Relaxed structures from a DFT study of interstitial H near the interface of pseudomorphic Al0.25Ga0.75N on GaN(0001)

They can include metastable forms and reference structures, such as a clean host or a free molecule. Learned potentials proposed many of the starting structures, and made any amorphous part.

A periodic cell (Al40Ga280HN320, net moment 1 μB), relaxed in HSE06:
641
Lattice="12.7344 11.0283 0 -12.7344 11.0283 0 0 0 25.7721" pbc="T T T"
N -0.001 1.84 0.712
N -4.779 4.594 0.712
N -1.591 4.594 0.712
N 1.589 4.594 0.712
N 4.776 4.594 0.712
N -6.369 7.352 0.668
N -3.185 7.355 0.712
N -0.001 7.352 0.667
N 3.183 7.355 0.712
N 6.366 7.352 0.668
N -11.142 10.108 0.712
N -7.962 10.108 0.712
N -4.775 10.108 0.712
N -1.595 10.108 0.712
N 1.593 10.109 0.712
N 4.772 10.109 0.712
N 7.96 10.108 0.712
N 11.139 10.108 0.712
N -9.552 12.866 0.668
N -6.368 12.869 0.712
N -3.185 12.867 0.668
N -0.001 12.869 0.712
N 3.182 12.867 0.668
N 6.366 12.869 0.712
N 9.55 12.866 0.668
N -4.778 15.622 0.712
N -1.591 15.622 0.712
N 1.589 15.622 0.712
N 4.776 15.622 0.712
N -3.185 18.383 0.712
N -0.001 18.381 0.667
N 3.182 18.383 0.712
Ga -3.185 3.671 1.335
Ga -0.001 3.676 1.348
Ga 3.182 3.671 1.335
Ga -4.782 6.436 1.335
Ga -1.588 6.436 1.335
Ga 1.586 6.436 1.335
Ga 4.779 6.436 1.335
Ga -9.552 9.19 1.348
Ga -6.369 9.185 1.335
Ga -3.185 9.191 1.349
Ga -0.001 9.185 1.335
Ga 3.182 9.191 1.348
Ga 6.366 9.185 1.335
Ga 9.55 9.19 1.348
Ga -11.139 11.95 1.335
Ga -7.965 11.95 1.335
Ga -4.772 11.95 1.336
Ga -1.598 11.95 1.336
Ga 1.595 11.95 1.336
Ga 4.769 11.95 1.336
Ga 7.963 11.95 1.335
Ga 11.136 11.95 1.335
Ga -6.368 14.705 1.348
Ga -3.185 14.699 1.336
Ga -0.001 14.705 1.349
Ga 3.182 14.699 1.336
Ga 6.366 14.705 1.348
Ga -4.781 17.464 1.335
Ga -1.588 17.464 1.336
Ga 1.586 17.464 1.335
Ga 4.779 17.464 1.336
Ga -0.001 20.213 1.335
N -3.185 3.674 3.292
N -0.001 3.676 3.3
N 3.183 3.674 3.292
N -4.779 6.434 3.293
N -1.591 6.434 3.293
N 1.589 6.434 3.292
N 4.776 6.434 3.293
N -9.552 9.19 3.301
N -6.369 9.188 3.293
N -3.185 9.191 3.301
N -0.001 9.188 3.292
N 3.182 9.191 3.301
N 6.366 9.188 3.293
N 9.55 9.19 3.301
N -11.142 11.948 3.293
N -7.962 11.948 3.293
N -4.775 11.949 3.293
N -1.595 11.949 3.293
N 1.592 11.949 3.293
N 4.772 11.949 3.293
N 7.959 11.948 3.293
N 11.139 11.948 3.292
N -6.368 14.704 3.301
N -3.185 14.702 3.293
N -0.001 14.705 3.301
N 3.182 14.702 3.293
N 6.366 14.704 3.301
N -4.778 17.463 3.293
N -1.591 17.463 3.293
N 1.589 17.463 3.293
N 4.776 17.463 3.293
N -0.001 20.216 3.293
Ga -0.001 1.837 3.929
Ga -4.776 4.596 3.929
Ga -1.594 4.596 3.929
Ga 1.592 4.596 3.929
Ga 4.774 4.596 3.929
Ga -6.369 7.352 3.933
Ga -3.185 7.351 3.929
Ga -0.001 7.352 3.932
Ga 3.182 7.351 3.929
Ga 6.366 7.352 3.933
Ga -11.145 10.11 3.93
Ga -7.959 10.11 3.93
Ga -4.778 10.11 3.93
Ga -1.592 10.11 3.929
Ga 1.59 10.11 3.929
Ga 4.775 10.11 3.93
Ga 7.957 10.11 3.93
Ga 11.142 10.11 3.93
Ga -9.552 12.866 3.933
Ga -6.368 12.865 3.93
Ga -3.185 12.866 3.933
Ga -0.001 12.865 3.93
Ga 3.182 12.866 3.933
Ga 6.366 12.865 3.93
Ga 9.549 12.866 3.933
Ga -4.776 15.624 3.93
Ga -1.594 15.624 3.93
Ga 1.591 15.624 3.93
Ga 4.773 15.624 3.93
Ga -3.185 18.379 3.93
Ga -0.001 18.38 3.933
Ga 3.182 18.379 3.93
N -0.001 1.837 5.886
N -4.777 4.595 5.886
N -1.594 4.595 5.886
N 1.591 4.595 5.886
N 4.774 4.595 5.886
N -6.369 7.352 5.888
N -3.185 7.352 5.886
N -0.001 7.352 5.887
N 3.183 7.352 5.886
N 6.367 7.352 5.888
N -11.144 10.109 5.886
N -7.96 10.11 5.887
N -4.777 10.11 5.886
N -1.593 10.11 5.886
N 1.59 10.11 5.886
N 4.775 10.11 5.886
N 7.958 10.11 5.887
N 11.142 10.109 5.886
N -9.552 12.866 5.888
N -6.368 12.866 5.887
N -3.185 12.866 5.889
N -0.001 12.866 5.887
N 3.182 12.866 5.889
N 6.366 12.866 5.887
N 9.549 12.866 5.888
N -4.776 15.624 5.887
N -1.593 15.624 5.887
N 1.591 15.623 5.887
N 4.774 15.624 5.887
N -3.185 18.38 5.887
N -0.001 18.38 5.889
N 3.182 18.38 5.887
Ga -3.185 3.676 6.522
Ga -0.001 3.676 6.521
Ga 3.183 3.676 6.521
Ga -4.777 6.433 6.521
Ga -1.594 6.433 6.521
Ga 1.591 6.433 6.521
Ga 4.775 6.433 6.521
Ga -9.552 9.19 6.523
Ga -6.369 9.191 6.523
Ga -3.185 9.191 6.522
Ga -0.001 9.191 6.522
Ga 3.183 9.191 6.522
Ga 6.366 9.191 6.523
Ga 9.55 9.19 6.523
Ga -11.144 11.947 6.522
Ga -7.96 11.947 6.523
Ga -4.777 11.947 6.523
Ga -1.593 11.947 6.524
Ga 1.59 11.947 6.524
Ga 4.775 11.947 6.523
Ga 7.957 11.947 6.523
Ga 11.141 11.947 6.522
Ga -6.368 14.704 6.523
Ga -3.185 14.705 6.523
Ga -0.001 14.704 6.523
Ga 3.182 14.705 6.523
Ga 6.366 14.704 6.523
Ga -4.776 17.461 6.523
Ga -1.593 17.461 6.523
Ga 1.591 17.461 6.523
Ga 4.774 17.461 6.523
Ga -0.001 20.219 6.523
N -3.186 3.676 8.477
N -0.001 3.675 8.478
N 3.183 3.676 8.477
N -4.778 6.433 8.477
N -1.594 6.434 8.476
N 1.592 6.434 8.476
N 4.775 6.433 8.477
N -9.552 9.19 8.481
N -6.369 9.191 8.479
N -3.185 9.192 8.479
N -0.001 9.191 8.477
N 3.183 9.192 8.479
N 6.366 9.191 8.479
N 9.55 9.19 8.481
N -11.143 11.947 8.477
N -7.96 11.947 8.479
N -4.777 11.947 8.479
N -1.593 11.947 8.479
N 1.59 11.947 8.479
N 4.775 11.947 8.479
N 7.958 11.947 8.479
N 11.141 11.947 8.477
N -6.368 14.704 8.481
N -3.185 14.704 8.479
N -0.001 14.704 8.482
N 3.182 14.704 8.479
N 6.366 14.704 8.481
N -4.776 17.461 8.479
N -1.593 17.461 8.479
N 1.591 17.461 8.479
N 4.773 17.461 8.479
N -0.001 20.219 8.479
Ga -0.001 1.835 9.112
Ga -4.775 4.596 9.115
Ga -1.595 4.595 9.111
Ga 1.592 4.595 9.111
Ga 4.773 4.596 9.115
Ga -6.369 7.352 9.113
Ga -3.187 7.352 9.111
Ga -0.001 7.353 9.109
Ga 3.185 7.352 9.111
Ga 6.367 7.352 9.113
Ga -11.145 10.11 9.115
Ga -7.959 10.11 9.116
Ga -4.778 10.11 9.115
Ga -1.592 10.109 9.116
Ga 1.589 10.109 9.116
Ga 4.776 10.11 9.115
Ga 7.957 10.11 9.116
Ga 11.143 10.11 9.115
Ga -9.552 12.866 9.113
Ga -6.369 12.865 9.116
Ga -3.185 12.866 9.114
Ga -0.001 12.864 9.116
Ga 3.182 12.866 9.114
Ga 6.366 12.865 9.116
Ga 9.55 12.866 9.113
Ga -4.775 15.624 9.116
Ga -1.594 15.624 9.116
Ga 1.592 15.624 9.116
Ga 4.773 15.624 9.116
Ga -3.184 18.379 9.116
Ga -0.001 18.38 9.113
Ga 3.182 18.379 9.116
N -0.001 1.831 11.067
N -4.774 4.597 11.072
N -1.596 4.596 11.067
N 1.594 4.596 11.067
N 4.772 4.597 11.072
N -6.37 7.352 11.067
N -3.19 7.352 11.066
N -0.001 7.352 11.061
N 3.188 7.352 11.065
N 6.368 7.353 11.067
N -11.146 10.11 11.072
N -7.958 10.111 11.073
N -4.78 10.111 11.072
N -1.59 10.109 11.074
N 1.588 10.109 11.074
N 4.778 10.111 11.072
N 7.956 10.111 11.073
N 11.144 10.11 11.072
N -9.552 12.867 11.067
N -6.369 12.864 11.073
N -3.185 12.866 11.068
N -0.001 12.863 11.073
N 3.182 12.866 11.068
N 6.367 12.864 11.073
N 9.55 12.867 11.067
N -4.774 15.624 11.073
N -1.595 15.624 11.073
N 1.593 15.624 11.073
N 4.772 15.624 11.073
N -3.184 18.377 11.073
N -0.001 18.38 11.068
N 3.182 18.377 11.073
Ga -3.184 3.675 11.71
Ga -0.001 3.673 11.688
Ga 3.182 3.674 11.71
Ga -4.78 6.435 11.709
Ga -1.596 6.437 11.697
Ga 1.594 6.437 11.697
Ga 4.778 6.435 11.709
Ga -9.552 9.19 11.7
Ga -6.369 9.188 11.711
Ga -3.186 9.191 11.698
Ga -0.001 9.184 11.713
Ga 3.184 9.191 11.698
Ga 6.367 9.188 11.711
Ga 9.55 9.19 11.7
Ga -11.142 11.947 11.709
Ga -7.963 11.949 11.711
Ga -4.775 11.949 11.711
Ga -1.595 11.947 11.712
Ga 1.592 11.947 11.712
Ga 4.773 11.949 11.711
Ga 7.96 11.949 11.711
Ga 11.14 11.947 11.71
Ga -6.369 14.705 11.7
Ga -3.185 14.701 11.711
Ga -0.001 14.703 11.7
Ga 3.182 14.701 11.711
Ga 6.366 14.705 11.7
Ga -4.778 17.462 11.711
Ga -1.591 17.462 11.711
Ga 1.588 17.462 11.711
Ga 4.775 17.462 11.711
Ga -0.001 20.216 11.711
N -0.001 3.657 13.63
N -1.586 6.463 13.649
N 1.584 6.462 13.649
N -9.552 9.189 13.648
N -3.188 9.194 13.648
N 3.186 9.194 13.648
N 9.549 9.189 13.648
N -6.368 14.705 13.648
N -0.001 14.703 13.648
N 6.366 14.705 13.648
N -3.184 3.642 13.672
N 3.182 3.642 13.672
N -4.813 6.451 13.671
N 4.811 6.451 13.671
N -0.001 9.146 13.675
N -6.37 9.156 13.672
N 6.367 9.156 13.672
N -11.112 11.961 13.671
N -7.991 11.965 13.672
N -4.748 11.967 13.672
N -1.623 11.963 13.673
N 1.62 11.963 13.673
N 4.745 11.966 13.672
N 7.988 11.965 13.672
N 11.11 11.961 13.671
N -3.184 14.669 13.672
N 3.182 14.669 13.672
N -4.804 17.478 13.671
N -1.562 17.478 13.672
N 1.56 17.478 13.672
N 4.802 17.478 13.671
N -0.001 20.183 13.672
Ga -0.001 1.833 14.285
Ga -4.778 4.595 14.288
Ga -1.587 4.598 14.282
Ga 1.585 4.598 14.281
Ga 4.776 4.595 14.288
Al -0.001 7.332 14.274
Al -6.372 7.353 14.274
Ga -3.194 7.358 14.285
Ga 3.192 7.358 14.285
Al 6.37 7.353 14.274
Ga -11.142 10.107 14.288
Ga -7.963 10.108 14.288
Ga -4.777 10.111 14.288
Ga -1.593 10.104 14.288
Ga 1.591 10.104 14.288
Ga 4.775 10.111 14.288
Ga 7.96 10.108 14.288
Ga 11.139 10.107 14.288
Al -9.552 12.867 14.274
Ga -6.369 12.869 14.289
Al -3.184 12.865 14.274
Ga -0.001 12.867 14.289
Al 3.182 12.865 14.274
Ga 6.367 12.869 14.289
Al 9.55 12.867 14.274
Ga -4.777 15.622 14.288
Ga -1.591 15.622 14.288
Ga 1.589 15.622 14.288
Ga 4.775 15.622 14.288
Ga -3.183 18.382 14.289
Al -0.001 18.38 14.274
Ga 3.181 18.382 14.289
H -0.001 5.558 15.177
N -0.001 1.873 16.244
N -4.812 4.578 16.246
N 4.81 4.578 16.246
N -6.37 7.352 16.17
N -3.187 7.389 16.244
N -0.001 7.371 16.191
N 3.185 7.389 16.244
N 6.367 7.352 16.17
N -11.113 10.092 16.245
N -7.99 10.09 16.245
N -4.747 10.093 16.246
N -1.625 10.096 16.247
N 1.623 10.096 16.247
N 4.745 10.093 16.245
N 7.988 10.09 16.245
N 11.111 10.092 16.245
N -9.549 12.863 16.17
N -6.368 12.901 16.246
N -3.186 12.868 16.17
N -0.001 12.902 16.246
N 3.184 12.868 16.17
N 6.366 12.901 16.246
N 9.547 12.863 16.17
N -4.805 15.607 16.245
N -1.562 15.607 16.245
N 1.56 15.606 16.245
N 4.802 15.607 16.245
N -3.184 18.415 16.245
N -0.001 18.381 16.17
N 3.182 18.415 16.245
N -1.58 4.57 16.262
N 1.577 4.57 16.261
Ga -4.786 6.437 16.849
Ga 4.784 6.437 16.849
Al -9.552 9.19 16.844
Ga -6.368 9.182 16.849
Al -3.186 9.192 16.845
Al 3.184 9.192 16.845
Ga 6.366 9.182 16.849
Al 9.55 9.19 16.844
Ga -7.966 11.949 16.849
Ga 7.963 11.949 16.849
Ga -11.136 11.952 16.849
Ga -4.769 11.952 16.849
Ga -1.602 11.955 16.849
Ga 1.599 11.955 16.849
Ga 4.767 11.952 16.849
Ga 11.134 11.952 16.849
Al -6.364 14.704 16.845
Ga -3.184 14.697 16.849
Al -0.001 14.705 16.845
Ga 3.181 14.697 16.849
Al 6.362 14.704 16.845
Ga -4.783 17.466 16.849
Ga -1.585 17.466 16.849
Ga 1.583 17.466 16.849
Ga 4.78 17.466 16.849
Ga -0.001 20.211 16.848
Ga -3.2 3.66 16.855
Al -0.001 3.672 16.85
Ga 3.197 3.66 16.855
Ga -1.595 6.441 16.859
Ga 1.592 6.441 16.859
Ga -0.001 9.202 16.858
N -0.001 3.676 18.741
N -9.552 9.19 18.737
N -3.185 9.191 18.738
N 3.182 9.191 18.738
N 9.549 9.19 18.737
N -6.367 14.705 18.738
N -0.001 14.705 18.737
N 6.365 14.705 18.738
N -3.189 3.637 18.811
N 3.187 3.637 18.811
N -4.81 6.452 18.807
N -1.562 6.453 18.812
N 1.56 6.453 18.812
N 4.807 6.452 18.807
N -6.368 9.153 18.806
N -0.001 9.158 18.813
N 6.366 9.153 18.806
N -11.111 11.966 18.806
N -7.992 11.965 18.807
N -4.744 11.966 18.806
N -1.626 11.967 18.807
N 1.623 11.967 18.807
N 4.742 11.966 18.806
N 7.989 11.965 18.807
N 11.109 11.966 18.806
N -3.184 14.668 18.806
N 3.182 14.668 18.806
N -4.809 17.481 18.806
N -1.56 17.481 18.806
N 1.558 17.481 18.806
N 4.806 17.481 18.806
N -0.001 20.181 18.806
Ga -0.001 1.845 19.412
Ga -4.786 4.592 19.413
Ga -1.588 4.59 19.411
Ga 1.586 4.59 19.411
Ga 4.784 4.592 19.413
Al -6.369 7.352 19.409
Ga -3.187 7.362 19.413
Al -0.001 7.354 19.411
Ga 3.185 7.362 19.413
Al 6.367 7.352 19.409
Ga -11.137 10.105 19.41
Ga -7.967 10.105 19.41
Ga -4.77 10.106 19.41
Ga -1.601 10.108 19.413
Ga 1.599 10.108 19.413
Ga 4.768 10.106 19.41
Ga 7.964 10.105 19.41
Ga 11.134 10.105 19.41
Al -9.551 12.864 19.412
Ga -6.368 12.874 19.41
Al -3.185 12.867 19.409
Ga -0.001 12.875 19.41
Al 3.183 12.867 19.409
Ga 6.366 12.874 19.41
Al 9.549 12.864 19.412
Ga -4.782 15.62 19.41
Ga -1.586 15.62 19.41
Ga 1.584 15.62 19.41
Ga 4.78 15.62 19.41
Ga -3.184 18.389 19.41
Al -0.001 18.381 19.409
Ga 3.182 18.389 19.41
N -6.369 7.352 21.299
N -0.001 7.353 21.3
N 6.366 7.352 21.299
N -9.552 12.866 21.301
N -3.185 12.867 21.299
N 3.182 12.867 21.299
N 9.549 12.866 21.3
N -0.001 18.381 21.299
N -0.001 1.875 21.369
N -4.81 4.577 21.37
N -1.561 4.576 21.369
N 1.559 4.576 21.369
N 4.807 4.577 21.37
N -3.186 7.39 21.37
N 3.183 7.39 21.37
N -11.111 10.091 21.368
N -7.992 10.091 21.368
N -4.745 10.091 21.369
N -1.626 10.092 21.37
N 1.624 10.092 21.37
N 4.742 10.091 21.368
N 7.99 10.091 21.368
N 11.109 10.091 21.368
N -6.368 12.904 21.369
N -0.001 12.904 21.369
N 6.366 12.904 21.369
N -4.809 15.605 21.368
N -1.561 15.605 21.368
N 1.558 15.605 21.368
N 4.806 15.605 21.368
N -3.185 18.418 21.368
N 3.182 18.418 21.368
Ga -3.186 3.667 21.972
Al -0.001 3.676 21.973
Ga 3.183 3.667 21.972
Ga -4.785 6.438 21.973
Ga -1.586 6.438 21.972
Ga 1.583 6.438 21.972
Ga 4.782 6.438 21.973
Al -9.552 9.19 21.973
Ga -6.369 9.182 21.972
Al -3.186 9.191 21.974
Ga -0.001 9.182 21.973
Al 3.183 9.191 21.974
Ga 6.366 9.182 21.972
Al 9.55 9.19 21.973
Ga -11.136 11.951 21.973
Ga -7.967 11.951 21.972
Ga -4.769 11.952 21.972
Ga -1.601 11.953 21.973
Ga 1.598 11.953 21.973
Ga 4.767 11.952 21.972
Ga 7.965 11.951 21.972
Ga 11.134 11.951 21.972
Al -6.368 14.705 21.974
Ga -3.185 14.696 21.972
Al -0.001 14.705 21.973
Ga 3.182 14.696 21.972
Al 6.365 14.705 21.974
Ga -4.784 17.466 21.972
Ga -1.585 17.466 21.971
Ga 1.583 17.466 21.971
Ga 4.781 17.466 21.972
Ga -0.001 20.21 21.971
N -3.185 3.637 23.929
N 3.183 3.637 23.929
N -0.001 3.676 23.866
N -4.811 6.453 23.929
N -1.559 6.453 23.929
N 1.556 6.453 23.929
N 4.809 6.453 23.929
N -9.552 9.19 23.866
N -6.369 9.151 23.929
N -3.185 9.191 23.867
N -0.001 9.151 23.929
N 3.183 9.191 23.867
N 6.366 9.151 23.929
N 9.55 9.19 23.866
N -11.11 11.967 23.929
N -7.994 11.967 23.929
N -4.742 11.967 23.929
N -1.627 11.968 23.929
N 1.625 11.968 23.929
N 4.74 11.967 23.929
N 7.992 11.967 23.929
N 11.107 11.967 23.929
N -6.368 14.705 23.867
N -3.185 14.665 23.928
N -0.001 14.705 23.866
N 3.182 14.665 23.928
N 6.366 14.705 23.867
N -4.811 17.482 23.928
N -1.559 17.481 23.928
N 1.556 17.481 23.928
N 4.808 17.482 23.928
N -0.001 20.179 23.928
Ga -0.001 1.843 24.531
Ga -4.781 4.593 24.531
Ga -1.589 4.593 24.531
Ga 1.586 4.593 24.531
Ga 4.779 4.593 24.531
Al -6.369 7.352 24.54
Ga -3.185 7.357 24.531
Al -0.001 7.352 24.54
Ga 3.183 7.357 24.531
Al 6.366 7.353 24.54
Ga -11.139 10.107 24.531
Ga -7.965 10.107 24.531
Ga -4.773 10.107 24.531
Ga -1.597 10.107 24.531
Ga 1.595 10.107 24.531
Ga 4.77 10.107 24.531
Ga 7.962 10.107 24.531
Ga 11.137 10.107 24.531
Al -9.552 12.866 24.54
Ga -6.368 12.872 24.531
Al -3.185 12.867 24.54
Ga -0.001 12.872 24.531
Al 3.182 12.867 24.54
Ga 6.366 12.872 24.531
Al 9.549 12.866 24.54
Ga -4.781 15.621 24.531
Ga -1.589 15.621 24.531
Ga 1.586 15.621 24.531
Ga 4.778 15.621 24.531
Ga -3.185 18.386 24.53
Al -0.001 18.381 24.54
Ga 3.182 18.386 24.53
